Relaxed structures: R-3m Bi2Te2Se(0001) on C2/c BiVO4(010)

5 cells of Bi2Te2Se(0001) on 3 of BiVO4(010), with [10-10] along [102]; the film is strained by +0.8% and −3.0% in the plane and +2.2% along its normal. The learned potential PET-MAD placed the film on the substrate, for up to three pairs of terminations. DFT then relaxed up to 6 Å on each side of the interface, with the rest of the substrate held and the rest of the film rigid, and the same atoms of each slab alone.

The interface (54 Bi, 96 O, 15 Se, 30 Te and 24 V atoms), relaxed in r2SCAN+rVV10:
219
Lattice="5.112 5.1177 0 -10.2192 5.1177 0 0 0 67.2" pbc="T T F"
O -4.593 3.979 7.112
O 0.517 3.979 7.112
O -8.202 6.263 7.107
O -3.092 6.263 7.107
O 2.019 6.263 7.107
O -4.592 9.097 7.112
V -8.943 5.119 8.049
V -3.833 5.119 8.049
V 1.277 5.119 8.049
Bi -1.269 2.562 8.083
Bi -6.378 7.68 8.083
Bi -1.268 7.68 8.083
O -7.614 4.291 8.936
O -2.504 4.291 8.936
O 2.606 4.291 8.936
O -0.035 0.831 8.955
O -5.144 5.949 8.955
O -0.033 5.949 8.955
O -2.525 1.801 9.895
O -5.131 3.322 9.888
O -0.02 3.321 9.888
O -7.634 6.919 9.895
O -2.524 6.919 9.895
O -5.129 8.439 9.888
V -3.831 2.558 10.79
V 1.279 2.558 10.79
Bi -6.384 5.117 10.792
Bi -1.274 5.117 10.792
Bi 3.837 5.117 10.792
V -3.83 7.675 10.79
O 0.594 1.327 11.736
O -3.151 3.794 11.73
O 1.96 3.794 11.73
O -4.515 6.445 11.736
O 0.595 6.445 11.736
O -3.149 8.912 11.73
O -1.99 1.288 12.838
O -5.674 3.829 12.838
O -0.564 3.829 12.838
O -7.099 6.406 12.838
O -1.988 6.406 12.838
O -5.672 8.947 12.838
V -1.277 2.559 13.76
Bi -8.942 5.118 13.755
Bi -3.831 5.118 13.755
Bi 1.279 5.118 13.755
V -6.386 7.677 13.76
V -1.275 7.677 13.76
O 0 1.835 14.676
O -2.554 3.282 14.676
O 2.557 3.282 14.676
O -5.109 6.953 14.676
O 0.002 6.953 14.676
O -2.552 8.4 14.676
O -5.109 4.394 15.715
O 0.001 4.394 15.715
O -7.663 5.841 15.715
O -2.553 5.841 15.715
O 2.557 5.841 15.715
O -5.108 9.512 15.715
Bi -3.832 2.559 16.636
Bi 1.278 2.559 16.636
V -6.386 5.118 16.631
V -1.276 5.118 16.631
V 3.834 5.118 16.631
Bi -3.83 7.677 16.636
O -0.564 1.271 17.552
O -7.1 3.847 17.552
O -1.989 3.847 17.552
O 3.121 3.847 17.552
O -5.673 6.388 17.552
O -0.563 6.388 17.552
O -4.544 3.847 18.62
O 0.566 3.847 18.62
O -8.228 6.388 18.62
O -3.118 6.388 18.62
O 1.992 6.388 18.62
O -4.543 8.965 18.62
Bi -1.277 2.559 19.537
V -8.942 5.118 19.542
V -3.831 5.118 19.542
V 1.279 5.118 19.542
Bi -6.386 7.677 19.537
Bi -1.275 7.677 19.537
O 0.001 0.724 20.458
O -7.665 4.394 20.458
O -2.554 4.394 20.458
O 2.556 4.394 20.458
O -5.108 5.841 20.458
O 0.002 5.841 20.458
O -2.555 1.835 21.497
O -5.109 3.282 21.497
O 0.001 3.282 21.497
O -7.664 6.953 21.497
O -2.553 6.953 21.497
O -5.107 8.4 21.497
V -3.832 2.559 22.413
V 1.278 2.559 22.413
Bi -6.386 5.118 22.418
Bi -1.276 5.118 22.418
Bi 3.834 5.118 22.418
V -3.83 7.676 22.413
O 0.565 1.288 23.335
O -3.119 3.83 23.335
O 1.992 3.83 23.335
O -4.543 6.406 23.335
O 0.567 6.406 23.335
O -3.117 8.947 23.335
O -7.08 6.439 24.431
O -1.965 6.439 24.444
O -5.692 8.915 24.433
O -1.953 1.331 24.456
O -5.714 3.786 24.456
O -0.593 3.793 24.453
V -1.272 2.563 25.403
Bi -8.938 5.12 25.355
Bi -3.844 5.122 25.379
Bi 1.294 5.119 25.387
V -6.384 7.676 25.371
V -1.28 7.666 25.397
O 0.038 1.797 26.292
O -2.585 3.322 26.297
O 2.555 3.328 26.282
O -5.101 6.912 26.277
O 0.036 6.922 26.289
O -2.578 8.447 26.294
O 0.045 4.283 27.211
O 2.535 5.947 27.241
O -7.724 5.951 27.226
O -2.579 5.967 27.181
O -5.027 9.409 27.233
O -5.056 4.306 27.269
Bi 1.283 2.543 28.109
Bi -3.815 2.575 28.107
V -6.426 5.101 28.123
V -1.282 5.12 28.07
V 3.883 5.142 28.113
Bi -3.807 7.706 28.106
O -0.45 1.194 29.032
O -7.22 3.925 29.029
O -2.058 3.982 29.021
O -0.552 6.252 29.039
O 3.177 4.025 29.096
O -5.75 6.219 29.119
Te 1.791 1.991 31.744
Te -4.314 8.112 31.747
Te -5.283 4 31.764
Te -1.228 5.07 31.847
Te 2.794 6.126 31.77
Bi -0.558 2.699 33.549
Bi 3.524 3.729 33.505
Bi -7.691 4.726 33.505
Bi -3.607 5.75 33.557
Bi 0.486 6.798 33.575
Se 0.187 0.304 35.393
Se -2.877 3.44 35.437
Se 1.222 4.413 35.417
Se -5.99 6.496 35.395
Se -1.898 7.544 35.42
Bi 1.91 2.09 37.279
Bi -5.244 4.137 37.279
Bi -1.155 5.161 37.279
Bi 2.934 6.184 37.279
Bi -4.22 8.231 37.279
Te -0.458 2.79 39.063
Te 3.631 3.814 39.063
Te -7.612 4.837 39.063
Te -3.523 5.861 39.063
Te 0.566 6.884 39.063
Te 0.171 0.346 42.3
Te -2.894 3.417 42.3
Te 1.195 4.44 42.3
Te -5.959 6.487 42.3
Te -1.871 7.511 42.3
Bi 1.896 2.071 44.083
Bi -5.258 4.119 44.083
Bi -1.169 5.142 44.083
Bi 2.919 6.166 44.083
Bi -4.235 8.213 44.083
Se -0.482 2.763 45.954
Se 3.606 3.786 45.954
Se -7.636 4.81 45.954
Se -3.548 5.833 45.954
Se 0.541 6.857 45.954
Bi 0.206 0.384 47.826
Bi -2.859 3.455 47.826
Bi 1.23 4.478 47.826
Bi -5.924 6.525 47.826
Bi -1.836 7.549 47.826
Te -2.162 1.084 49.61
Te 1.927 2.108 49.61
Te -5.227 4.155 49.61
Te -1.138 5.178 49.61
Te -4.204 8.249 49.61
Te -0.509 2.734 52.846
Te 3.579 3.758 52.846
Te -7.663 4.781 52.846
Te -3.575 5.805 52.846
Te 0.514 6.828 52.846
Bi 0.192 0.365 54.629
Bi -2.873 3.436 54.629
Bi 1.215 4.46 54.629
Bi -5.939 6.507 54.629
Bi -1.85 7.53 54.629
Se -2.161 1.082 56.487
Se 1.927 2.105 56.487
Se -5.227 4.152 56.487
Se -1.138 5.176 56.487
Se -4.203 8.247 56.487
Bi -0.433 2.816 58.359
Bi 3.656 3.84 58.359
Bi -7.587 4.863 58.359
Bi -3.498 5.887 58.359
Bi 0.591 6.91 58.359
Te 0.271 0.452 60.14
Te -2.794 3.523 60.14
Te 1.294 4.546 60.14
Te -5.86 6.593 60.14
Te -1.771 7.617 60.14

The strained slab of R-3m Bi2Te2Se(0001) alone (30 Bi, 15 Se and 30 Te atoms), relaxed in r2SCAN+rVV10:
75
Lattice="5.112 5.1177 0 -10.2192 5.1177 0 0 0 43.2" pbc="T T F"
Te 1.817 1.988 7.418
Te -5.337 4.035 7.417
Te -1.247 5.058 7.418
Te 2.842 6.082 7.418
Te -4.313 8.129 7.417
Bi -0.542 2.699 9.187
Bi 3.546 3.722 9.186
Bi -7.696 4.746 9.187
Bi -3.608 5.769 9.186
Bi 0.481 6.793 9.186
Se 0.165 0.337 11.055
Se -2.9 3.408 11.056
Se 1.189 4.432 11.056
Se -5.965 6.479 11.056
Se -1.876 7.502 11.056
Bi 1.904 2.082 12.924
Bi -5.25 4.129 12.924
Bi -1.162 5.153 12.924
Bi 2.927 6.176 12.924
Bi -4.227 8.223 12.924
Te -0.464 2.782 14.708
Te 3.624 3.806 14.708
Te -7.618 4.829 14.708
Te -3.53 5.853 14.708
Te 0.559 6.876 14.708
Te 0.165 0.338 17.945
Te -2.901 3.409 17.945
Te 1.188 4.432 17.945
Te -5.966 6.479 17.945
Te -1.877 7.503 17.945
Bi 1.889 2.063 19.728
Bi -5.264 4.111 19.728
Bi -1.176 5.134 19.728
Bi 2.913 6.158 19.728
Bi -4.241 8.205 19.728
Se -0.489 2.755 21.599
Se 3.6 3.778 21.599
Se -7.643 4.802 21.599
Se -3.554 5.825 21.599
Se 0.535 6.849 21.599
Bi 0.2 0.376 23.471
Bi -2.866 3.447 23.471
Bi 1.223 4.47 23.471
Bi -5.931 6.517 23.471
Bi -1.842 7.541 23.471
Te 1.92 2.1 25.255
Te -5.234 4.147 25.255
Te -1.145 5.17 25.255
Te 2.944 6.194 25.255
Te -4.21 8.241 25.255
Te -0.516 2.726 28.491
Te 3.573 3.75 28.491
Te -7.67 4.773 28.491
Te -3.581 5.797 28.491
Te 0.508 6.82 28.491
Bi 0.185 0.357 30.274
Bi -2.88 3.428 30.274
Bi 1.209 4.452 30.274
Bi -5.945 6.499 30.274
Bi -1.856 7.522 30.274
Se 1.921 2.097 32.132
Se -5.233 4.144 32.132
Se -1.144 5.168 32.132
Se 2.944 6.191 32.132
Se -4.21 8.239 32.132
Bi -0.439 2.808 34.004
Bi 3.649 3.832 34.004
Bi -7.593 4.855 34.004
Bi -3.505 5.879 34.004
Bi 0.584 6.903 34.004
Te 0.264 0.444 35.785
Te -2.801 3.515 35.785
Te 1.288 4.538 35.785
Te -5.866 6.585 35.785
Te -1.777 7.609 35.785

The interface (54 Bi, 96 O, 15 Se, 30 Te and 24 V atoms), relaxed in r2SCAN+rVV10:
219
Lattice="5.112 5.1177 0 -10.2192 5.1177 0 0 0 67.2" pbc="T T F"
O -2.704 1.825 7.157
O -4.987 3.328 7.186
O 0.123 3.328 7.186
O -7.813 6.943 7.157
O -2.702 6.943 7.157
O -4.986 8.445 7.186
V -3.836 2.559 8.112
V 1.275 2.559 8.112
Bi -6.378 5.098 8.143
Bi -1.267 5.098 8.143
Bi 3.843 5.098 8.143
V -3.834 7.677 8.112
O 0.452 1.229 8.998
O -3 3.873 9.009
O 2.111 3.873 9.009
O -4.657 6.346 8.998
O 0.453 6.346 8.998
O -2.998 8.99 9.009
O -2.035 1.259 9.954
O -5.629 3.86 9.955
O -0.518 3.86 9.955
O -7.144 6.377 9.954
O -2.034 6.377 9.954
O -5.627 8.977 9.955
V -1.28 2.558 10.854
Bi -8.939 5.119 10.858
Bi -3.829 5.119 10.858
Bi 1.282 5.119 10.858
V -6.389 7.675 10.854
V -1.278 7.675 10.854
O -0.042 1.871 11.794
O -2.513 3.245 11.799
O 2.597 3.245 11.799
O -5.151 6.989 11.794
O -0.04 6.989 11.794
O -2.512 8.363 11.799
O -5.109 4.394 12.886
O 0.001 4.394 12.886
O -7.663 5.841 12.886
O -2.553 5.841 12.886
O 2.557 5.841 12.886
O -5.108 9.512 12.886
Bi -3.832 2.559 13.807
Bi 1.278 2.559 13.807
V -6.386 5.118 13.802
V -1.276 5.118 13.802
V 3.834 5.118 13.802
Bi -3.83 7.677 13.807
O -0.564 1.271 14.724
O -7.1 3.847 14.724
O -1.989 3.847 14.724
O 3.121 3.847 14.724
O -5.673 6.388 14.724
O -0.563 6.388 14.724
O -4.544 3.847 15.792
O 0.566 3.847 15.792
O -8.228 6.388 15.792
O -3.118 6.388 15.792
O 1.992 6.388 15.792
O -4.543 8.965 15.792
Bi -1.277 2.559 16.709
V -8.942 5.118 16.713
V -3.831 5.118 16.713
V 1.279 5.118 16.713
Bi -6.386 7.677 16.709
Bi -1.275 7.677 16.709
O 0.001 0.724 17.63
O -7.665 4.394 17.63
O -2.554 4.394 17.63
O 2.556 4.394 17.63
O -5.108 5.841 17.63
O 0.002 5.841 17.63
O -2.555 1.835 18.668
O -5.109 3.282 18.668
O 0.001 3.282 18.668
O -7.664 6.953 18.668
O -2.553 6.953 18.668
O -5.107 8.4 18.668
V -3.832 2.559 19.584
V 1.278 2.559 19.584
Bi -6.386 5.118 19.589
Bi -1.276 5.118 19.589
Bi 3.834 5.118 19.589
V -3.83 7.676 19.584
O 0.565 1.288 20.506
O -3.119 3.83 20.506
O 1.992 3.83 20.506
O -4.543 6.406 20.506
O 0.567 6.406 20.506
O -3.117 8.947 20.506
O -1.99 1.288 21.574
O -5.674 3.829 21.574
O -0.564 3.829 21.574
O -7.099 6.406 21.574
O -1.988 6.406 21.574
O -5.672 8.947 21.574
V -1.277 2.559 22.496
Bi -8.942 5.118 22.491
Bi -3.831 5.118 22.491
Bi 1.279 5.118 22.491
V -6.386 7.677 22.496
V -1.275 7.677 22.496
O 0 1.835 23.412
O -2.554 3.282 23.412
O 2.557 3.282 23.412
O -5.109 6.953 23.412
O 0.002 6.953 23.412
O -2.552 8.4 23.412
O -5.153 4.432 24.487
O -0.042 4.429 24.498
O -7.618 5.801 24.516
O -2.505 5.801 24.512
O 2.598 5.81 24.507
O -5.145 9.544 24.493
Bi -3.835 2.571 25.429
V 3.843 5.125 25.441
Bi -3.84 7.686 25.434
Bi 1.271 2.568 25.456
V -6.374 5.124 25.452
V -1.264 5.126 25.456
O -0.53 1.302 26.343
O -5.644 6.437 26.335
O -0.513 6.434 26.335
O -7.165 3.828 26.356
O -2.04 3.829 26.363
O 3.067 3.84 26.356
O -4.704 3.866 27.224
O 0.44 3.836 27.256
O -8.144 6.498 27.344
O -2.992 6.475 27.315
O 2.088 6.513 27.331
O -4.669 8.933 27.261
V -3.836 5.129 28.146
Bi -1.326 2.612 28.183
V -8.947 5.117 28.17
V 1.283 5.126 28.162
Bi -6.411 7.755 28.189
Bi -1.304 7.758 28.162
O 0.123 0.649 29.15
O -7.774 4.328 29.082
O -2.726 4.272 29.073
O 2.457 4.346 29.075
O 0.151 5.804 29.142
O -4.952 5.859 29.113
Te -2.636 1.371 31.733
Te 1.457 2.354 31.713
Te -4.695 8.457 31.715
Te -5.689 4.349 31.77
Te -1.615 5.466 31.786
Bi -0.914 3.064 33.529
Bi 3.177 4.08 33.475
Bi -8.075 5.108 33.487
Bi -3.975 6.125 33.518
Bi 0.112 7.159 33.548
Se -0.198 0.708 35.364
Se -3.231 3.783 35.393
Se 0.847 4.779 35.404
Se -6.366 6.851 35.362
Se -2.249 7.878 35.38
Bi -2.547 1.427 37.25
Bi 1.542 2.45 37.25
Bi -5.612 4.497 37.25
Bi -1.523 5.521 37.25
Bi -4.588 8.591 37.25
Te -0.826 3.15 39.034
Te 3.263 4.174 39.034
Te -7.98 5.197 39.034
Te -3.891 6.221 39.034
Te 0.198 7.245 39.034
Te -0.197 0.706 42.27
Te -3.262 3.777 42.27
Te 0.827 4.8 42.27
Te -6.327 6.847 42.27
Te -2.239 7.871 42.27
Bi -2.561 1.408 44.053
Bi 1.528 2.432 44.053
Bi -5.626 4.479 44.053
Bi -1.537 5.502 44.053
Bi -4.603 8.573 44.053
Se -0.85 3.123 45.925
Se 3.238 4.146 45.925
Se -8.004 5.17 45.925
Se -3.916 6.194 45.925
Se 0.173 7.217 45.925
Bi -0.162 0.744 47.796
Bi -3.227 3.815 47.796
Bi 0.862 4.838 47.796
Bi -6.292 6.886 47.796
Bi -2.204 7.909 47.796
Te -2.53 1.444 49.58
Te 1.559 2.468 49.58
Te -5.595 4.515 49.58
Te -1.506 5.539 49.58
Te -4.572 8.609 49.58
Te -0.877 3.094 52.817
Te 3.211 4.118 52.817
Te -8.031 5.141 52.817
Te -3.943 6.165 52.817
Te 0.146 7.189 52.817
Bi -0.176 0.726 54.6
Bi -3.241 3.796 54.6
Bi 0.847 4.82 54.6
Bi -6.307 6.867 54.6
Bi -2.218 7.891 54.6
Se -2.53 1.442 56.458
Se 1.559 2.466 56.458
Se -5.595 4.513 56.458
Se -1.506 5.536 56.458
Se -4.571 8.607 56.458
Bi -0.801 3.176 58.33
Bi 3.288 4.2 58.33
Bi -7.955 5.224 58.33
Bi -3.866 6.247 58.33
Bi 0.223 7.271 58.33
Te -0.097 0.812 60.111
Te -3.163 3.883 60.111
Te 0.926 4.906 60.111
Te -6.228 6.953 60.111
Te -2.139 7.977 60.111
